Relaxed structures from a DFT study of a free-standing (-111) film of 5 cation layers cut from monoclinic (P21/c) Hf0.5Zr0.5O2; Hf and Zr in alternate planes, with 4 H2O taken up on each face per 44 Å² cell

They can include metastable forms, forms that only their symmetry keeps from distorting, and reference structures, such as a clean host or a free molecule. Many lattices were held, and may come from another functional. Learned potentials proposed many of the starting structures, and made any amorphous part.

A film (16 H, 10 Hf, 48 O and 10 Zr atoms), relaxed in r2SCAN+rVV10:
84
Lattice="6.7262 0 0 3.2387 6.5365 0 0 0 34.9" pbc="T T F"
H 1.596 2.568 6.994
O 2.087 2.732 7.802
H 3.414 3.806 8.093
H 2.159 1.843 8.29
O 4.073 4.387 8.544
H 4.867 3.84 8.713
H 4.985 6.412 8.729
H 3.926 0.663 8.894
O 4.917 0.82 8.943
H 8.526 6.459 9.008
O 2.327 0.533 9.132
H 8.236 3.816 9.159
O 8.341 4.456 9.885
O 5.59 3.494 10.412
O 0.129 0.041 10.659
O 3.368 2.357 10.847
Zr 3.61 4.431 10.863
Hf 5.368 1.49 11.091
Zr 2.054 0.82 11.267
O 7.26 6.461 11.429
Hf 7.033 4.436 11.568
O 7.333 2.268 11.853
O 5.11 5.33 12.097
O 2.3 4.462 12.416
O 5.124 1.894 13.078
O 2.338 1.1 13.477
O 6.84 4.219 13.695
Zr 7.089 2.008 13.995
O 3.402 6.501 14.104
Hf 5.346 5.63 14.265
Zr 8.829 4.951 14.419
O 4.062 4.054 14.564
Hf 3.841 2.027 14.678
O 7.314 6.379 14.995
O 1.875 2.939 15.213
O 5.779 2.106 15.573
O 5.128 6.047 16.248
O 9.078 5.237 16.632
O 3.603 1.822 16.828
Zr 7.094 6.154 17.145
O 6.898 4.109 17.248
Hf 2.113 3.228 17.406
Zr 5.59 2.559 17.571
O 0.823 1.661 17.705
Hf 3.84 6.172 17.839
O 4.081 3.981 18.15
O 5.363 0.55 18.368
O 5.783 6.253 18.722
O 1.9 3.625 19.399
O 5.843 2.841 19.789
O 3.605 5.96 19.981
Zr 3.859 3.758 20.298
O 3.667 1.717 20.422
Hf 5.599 0.832 20.574
Zr 2.358 0.157 20.715
O 7.553 5.795 20.831
Hf 7.334 3.771 20.988
O 0.847 1.573 21.294
O 5.372 4.687 21.525
O 2.552 3.9 21.883
O 5.396 1.226 22.578
O 2.603 0.437 22.907
O 7.074 3.5 23.107
Zr 0.667 1.335 23.434
Hf 5.667 4.948 23.703
O 3.72 5.837 23.67
Zr 2.342 4.276 23.873
Hf 4.084 1.339 24.148
O 4.364 3.377 24.075
O 7.577 5.713 24.287
O 2.134 2.295 24.563
O 6.041 1.343 25.152
H 6.237 2.026 25.811
O 5.511 5.224 25.823
H 4.605 5.059 26.129
H 9.153 5.856 26.057
H 2.987 0.011 26.241
O 2.659 4.915 26.175
O 3.468 0.909 26.318
H 2.743 1.552 26.378
H 6.466 4.24 26.576
H 8.613 4.492 26.629
O 7.143 3.598 26.981
H 6.897 3.517 27.906

A film (16 H, 10 Hf, 48 O and 10 Zr atoms), relaxed in r2SCAN+rVV10:
84
Lattice="6.7262 0 0 3.2387 6.5365 0 0 0 33.8" pbc="T T F"
H 3.336 5.066 6.989
O 7.48 2.224 7.096
H 1.387 1.511 7.353
H 6.052 1.7 7.388
H 4.563 2.171 7.499
O 4.089 4.747 7.498
H 7.729 3.006 7.631
H 4.737 5.542 7.573
O 5.121 1.405 7.703
H 3.203 0.301 7.766
O 2.291 0.226 8.072
H 8.193 5.25 8.329
O 8.332 4.387 8.74
O 5.561 3.546 9.409
O 0.106 0.084 9.567
O 3.346 2.383 9.714
Zr 3.644 4.449 9.749
Hf 5.377 1.526 9.997
Zr 2.054 0.833 10.146
O 7.284 6.477 10.207
Hf 7.033 4.462 10.495
O 7.352 2.302 10.75
O 5.124 5.391 11.019
O 2.316 4.496 11.317
O 5.137 1.899 11.982
O 2.365 1.126 12.365
O 6.853 4.246 12.6
Zr 7.112 2.031 12.891
O 3.423 6.532 13.026
Hf 5.362 5.662 13.174
Zr 8.854 4.973 13.317
O 4.083 4.078 13.462
Hf 3.86 2.05 13.581
O 7.334 6.402 13.897
O 1.894 2.961 14.112
O 5.8 2.139 14.471
O 5.148 6.073 15.157
O 9.098 5.26 15.536
O 3.623 1.846 15.729
Zr 7.113 6.178 16.049
O 6.918 4.133 16.151
Hf 2.132 3.252 16.308
Zr 5.61 2.583 16.47
O 0.842 1.684 16.606
Hf 3.857 6.196 16.744
O 4.1 4.004 17.051
O 5.382 0.574 17.27
O 5.802 6.276 17.626
O 1.919 3.65 18.3
O 5.862 2.866 18.691
O 3.623 5.984 18.884
Zr 3.879 3.783 19.2
O 3.685 1.742 19.324
Hf 5.617 0.858 19.476
Zr 2.377 0.181 19.618
O 7.571 5.819 19.733
Hf 7.353 3.796 19.889
O 0.866 1.598 20.196
O 5.39 4.711 20.427
O 2.571 3.925 20.784
O 5.414 1.252 21.479
O 2.621 0.463 21.808
O 7.093 3.526 22.007
Zr 0.685 1.36 22.335
Hf 5.685 4.974 22.604
O 3.738 5.863 22.571
Zr 2.359 4.303 22.773
Hf 4.101 1.366 23.049
O 4.382 3.404 22.975
O 7.596 5.74 23.188
O 2.151 2.322 23.463
O 6.058 1.37 24.053
H 6.256 2.053 24.712
O 5.53 5.245 24.724
H 4.625 5.08 25.03
H 9.173 5.882 24.957
H 3.004 0.034 25.139
O 2.68 4.941 25.074
O 3.483 0.932 25.215
H 2.757 1.574 25.275
H 6.488 4.264 25.48
H 8.635 4.518 25.53
O 7.166 3.624 25.885
H 6.921 3.542 26.811

A film (16 H, 10 Hf, 48 O and 10 Zr atoms), relaxed in r2SCAN+rVV10:
84
Lattice="6.7262 0 0 3.2387 6.5365 0 0 0 34.7" pbc="T T F"
H 1.215 2.259 7
O 7.671 2.051 7.898
H 1.552 1.298 8.221
H 6.045 1.606 8.208
H 3.143 5.232 8.168
H 4.673 2.285 8.426
O 3.972 4.776 8.37
O 5.128 1.437 8.548
H 4.675 5.514 8.459
H 3.259 0.14 8.728
O 2.32 0.165 8.958
H 8.151 3.591 9.071
O 8.33 4.348 9.653
O 5.554 3.528 10.269
O 0.118 0.087 10.427
O 3.358 2.349 10.579
Zr 3.626 4.425 10.632
Hf 5.377 1.504 10.887
Zr 2.053 0.815 11.051
O 7.286 6.47 11.127
Hf 7.038 4.454 11.347
O 7.346 2.286 11.639
O 5.114 5.373 11.896
O 2.315 4.495 12.196
O 5.132 1.898 12.864
O 2.361 1.116 13.246
O 6.853 4.238 13.474
Zr 7.107 2.028 13.774
O 3.419 6.525 13.901
Hf 5.36 5.647 14.049
Zr 8.847 4.969 14.196
O 4.077 4.07 14.343
Hf 3.855 2.043 14.464
O 7.329 6.395 14.777
O 1.89 2.953 14.992
O 5.793 2.132 15.353
O 5.144 6.062 16.034
O 9.093 5.251 16.415
O 3.618 1.837 16.611
Zr 7.109 6.168 16.929
O 6.914 4.124 17.032
Hf 2.128 3.243 17.188
Zr 5.605 2.574 17.352
O 0.838 1.676 17.485
Hf 3.854 6.187 17.622
O 4.096 3.996 17.931
O 5.378 0.565 18.15
O 5.798 6.268 18.505
O 1.916 3.64 19.18
O 5.859 2.857 19.571
O 3.62 5.975 19.764
Zr 3.876 3.774 20.08
O 3.683 1.733 20.204
Hf 5.615 0.848 20.355
Zr 2.374 0.172 20.497
O 7.568 5.81 20.61
Hf 7.35 3.786 20.769
O 0.863 1.588 21.075
O 5.388 4.703 21.306
O 2.568 3.917 21.663
O 5.412 1.24 22.359
O 2.618 0.452 22.688
O 7.09 3.516 22.887
Zr 0.683 1.35 23.215
Hf 5.683 4.964 23.484
O 3.736 5.853 23.455
Zr 2.356 4.292 23.653
Hf 4.099 1.355 23.929
O 4.379 3.393 23.851
O 7.594 5.729 24.067
O 2.149 2.312 24.343
O 6.056 1.361 24.933
H 6.253 2.043 25.594
O 5.53 5.229 25.605
H 9.173 5.868 25.837
H 4.625 5.064 25.911
H 3.003 0.02 26.019
O 2.678 4.927 25.954
O 3.48 0.919 26.094
H 2.753 1.56 26.155
H 6.49 4.252 26.365
H 8.634 4.504 26.412
O 7.168 3.614 26.773
H 6.923 3.539 27.7

A film (16 H, 10 Hf, 48 O and 10 Zr atoms), relaxed in r2SCAN+rVV10:
84
Lattice="6.7262 0 0 3.2387 6.5365 0 0 0 35" pbc="T T F"
H 1.614 2.58 7.014
O 2.1 2.746 7.824
H 3.425 3.823 8.119
H 2.171 1.858 8.314
O 4.083 4.405 8.57
H 4.877 3.859 8.741
H 4.996 6.427 8.755
H 3.936 0.679 8.919
O 4.927 0.837 8.968
H 8.537 6.476 9.033
O 2.338 0.548 9.158
H 8.245 3.833 9.184
O 8.35 4.474 9.909
O 5.599 3.512 10.436
O 0.138 0.058 10.684
O 3.377 2.374 10.87
Zr 3.619 4.448 10.889
Hf 5.377 1.508 11.115
Zr 2.063 0.838 11.293
O 7.271 6.479 11.456
Hf 7.042 4.454 11.592
O 7.341 2.286 11.875
O 5.12 5.348 12.122
O 2.309 4.477 12.441
O 5.132 1.917 13.101
O 2.346 1.121 13.5
O 6.848 4.238 13.719
Zr 7.097 2.028 14.017
O 3.41 6.52 14.12
Hf 5.354 5.651 14.287
Zr 8.837 4.973 14.442
O 4.072 4.075 14.594
Hf 3.849 2.047 14.701
O 7.32 6.4 15.016
O 1.883 2.96 15.237
O 5.788 2.118 15.598
O 5.132 6.082 16.269
O 9.082 5.264 16.652
O 3.609 1.845 16.851
Zr 7.099 6.179 17.167
O 6.901 4.131 17.25
Hf 2.117 3.252 17.427
Zr 5.593 2.588 17.593
O 7.558 1.687 17.746
Hf 3.845 6.195 17.858
O 4.08 4.007 18.168
O 5.369 0.574 18.388
O 5.79 6.256 18.744
O 1.896 3.685 19.416
O 5.843 2.879 19.804
O 3.608 5.99 20.003
Zr 3.855 3.792 20.326
O 3.66 1.746 20.402
Hf 5.601 0.869 20.576
Zr 2.358 0.191 20.731
O 7.56 5.837 20.875
Hf 7.338 3.809 21.008
O 0.844 1.614 21.3
O 5.379 4.716 21.54
O 2.551 3.897 21.917
O 5.378 1.327 22.57
O 2.603 0.485 22.912
O 7.074 3.56 23.143
Zr 7.39 1.378 23.434
O 3.696 5.878 23.562
Hf 5.645 4.995 23.72
Zr 2.321 4.332 23.92
Hf 4.09 1.383 24.131
O 4.349 3.44 24.132
O 7.551 5.785 24.341
O 2.115 2.316 24.6
O 6.042 1.335 25.12
H 6.143 1.983 25.841
O 5.387 5.259 25.832
H 9.176 5.952 25.989
O 2.791 5.044 26.087
H 3.785 5.172 26.12
H 5.998 5.895 26.223
H 2.822 1.935 26.269
O 3.625 1.396 26.422
H 5.527 3.953 26.682
H 4.276 1.977 26.884
O 5.589 3.07 27.183
H 6.086 3.238 27.986

A film (16 H, 10 Hf, 48 O and 10 Zr atoms), relaxed in r2SCAN+rVV10:
84
Lattice="6.7262 0 0 3.2387 6.5365 0 0 0 34.9" pbc="T T F"
H 1.609 2.604 6.991
O 2.095 2.77 7.801
H 3.421 3.844 8.093
H 2.167 1.881 8.291
O 4.08 4.425 8.544
H 4.874 3.878 8.712
H 4.992 6.453 8.731
H 3.933 0.703 8.895
O 4.924 0.862 8.943
H 8.535 6.501 9.007
O 2.334 0.573 9.134
H 8.242 3.855 9.159
O 8.348 4.494 9.885
O 5.597 3.532 10.413
O 0.137 0.081 10.66
O 3.375 2.397 10.852
Zr 3.617 4.469 10.864
Hf 5.376 1.529 11.093
Zr 2.061 0.859 11.27
O 7.267 6.5 11.428
Hf 7.04 4.476 11.568
O 7.34 2.307 11.855
O 5.117 5.369 12.097
O 2.306 4.506 12.415
O 5.132 1.928 13.08
O 2.345 1.138 13.48
O 6.848 4.26 13.695
Zr 7.096 2.049 13.997
O 0.171 0.007 14.116
Hf 5.354 5.67 14.264
Zr 8.838 4.988 14.418
O 4.067 4.093 14.551
Hf 3.848 2.068 14.68
O 7.324 6.417 14.999
O 1.881 2.979 15.216
O 5.784 2.164 15.574
O 5.139 6.057 16.25
O 9.087 5.263 16.637
O 3.611 1.86 16.828
Zr 7.103 6.188 17.144
O 6.911 4.148 17.289
Hf 2.121 3.258 17.417
Zr 5.597 2.592 17.578
O 7.549 1.689 17.679
Hf 3.848 6.203 17.839
O 4.09 4.01 18.174
O 5.369 0.582 18.367
O 5.785 6.329 18.71
O 1.919 3.591 19.422
O 5.852 2.845 19.804
O 3.618 5.983 19.977
Zr 3.861 3.774 20.328
O 3.682 1.746 20.52
Hf 5.613 0.844 20.573
Zr 2.372 0.16 20.711
O 7.545 5.804 20.749
Hf 7.348 3.795 21.004
O 0.868 1.583 21.321
O 5.383 4.698 21.53
O 2.541 4.046 21.902
O 5.433 1.087 22.594
O 2.614 0.358 22.904
O 7.1 3.509 23.112
Zr 0.681 1.3 23.435
Hf 5.675 4.896 23.746
O 4.321 3.322 23.834
Zr 2.351 4.261 23.934
O 3.773 5.85 23.954
Hf 4.063 1.306 24.113
O 2.149 2.253 24.507
O 7.574 5.724 24.453
O 6.038 1.605 25.131
H 6.021 2.536 25.453
O 5.649 4.339 25.787
H 4.055 4.331 26.149
O 3.05 4.264 26.218
H 6.302 4.841 26.287
H 6.139 0.72 26.417
O 3.586 1.28 26.368
H 3.226 2.159 26.578
H 2.779 5.094 26.67
H 4.327 1.059 26.966
O 5.943 0.213 27.275
H 6.602 0.512 27.909

A film (16 H, 10 Hf, 48 O and 10 Zr atoms), relaxed in r2SCAN+rVV10:
84
Lattice="6.7262 0 0 3.2387 6.5365 0 0 0 33.8" pbc="T T F"
H 1.602 2.582 6.987
O 2.091 2.746 7.796
H 3.418 3.821 8.089
H 2.163 1.858 8.285
O 4.077 4.401 8.54
H 4.871 3.854 8.708
H 4.99 6.428 8.725
H 3.93 0.678 8.889
O 4.922 0.836 8.937
H 8.532 6.475 9.002
O 2.332 0.549 9.127
H 8.241 3.83 9.155
O 8.346 4.469 9.881
O 5.595 3.508 10.408
O 0.135 0.056 10.653
O 3.373 2.372 10.845
Zr 3.615 4.446 10.859
Hf 5.373 1.505 11.086
Zr 2.059 0.834 11.263
O 7.265 6.475 11.423
Hf 7.037 4.451 11.564
O 7.338 2.282 11.848
O 5.115 5.345 12.093
O 2.304 4.479 12.412
O 5.13 1.905 13.073
O 2.343 1.113 13.473
O 6.845 4.233 13.69
Zr 7.095 2.022 13.989
O 3.408 6.515 14.102
Hf 5.351 5.644 14.262
Zr 8.834 4.965 14.414
O 4.067 4.067 14.557
Hf 3.847 2.04 14.673
O 7.32 6.392 14.992
O 1.88 2.953 15.208
O 5.785 2.122 15.568
O 5.133 6.057 16.246
O 9.083 5.249 16.628
O 3.609 1.834 16.823
Zr 7.099 6.166 17.142
O 6.904 4.121 17.246
Hf 2.118 3.239 17.4
Zr 5.595 2.569 17.566
O 0.828 1.672 17.697
Hf 3.844 6.184 17.837
O 4.087 3.993 18.145
O 5.368 0.561 18.365
O 5.788 6.268 18.72
O 1.907 3.634 19.393
O 5.849 2.85 19.785
O 3.609 5.97 19.978
Zr 3.868 3.769 20.291
O 3.674 1.728 20.423
Hf 5.604 0.844 20.577
Zr 2.365 0.169 20.712
O 7.558 5.806 20.828
Hf 7.341 3.78 20.981
O 0.853 1.582 21.289
O 5.382 4.699 21.514
O 2.558 3.908 21.875
O 5.405 1.232 22.583
O 2.604 0.469 22.914
O 7.081 3.498 23.098
Zr 0.669 1.347 23.427
O 3.741 5.845 23.644
Hf 5.678 4.948 23.696
Zr 2.358 4.303 23.858
O 4.361 3.375 24.054
Hf 4.076 1.344 24.159
O 7.597 5.72 24.231
O 2.11 2.318 24.615
O 6.037 1.319 25.144
O 5.601 5.149 25.799
H 6.162 1.903 25.905
H 7.839 2.947 26.037
H 9.276 5.963 26.01
O 2.767 5.016 26.125
H 4.714 4.997 26.16
H 6.3 6.408 26.207
O 3.568 0.775 26.289
H 6.738 3.997 26.463
H 2.929 1.394 26.662
H 8.772 4.61 26.661
O 7.435 3.387 26.813
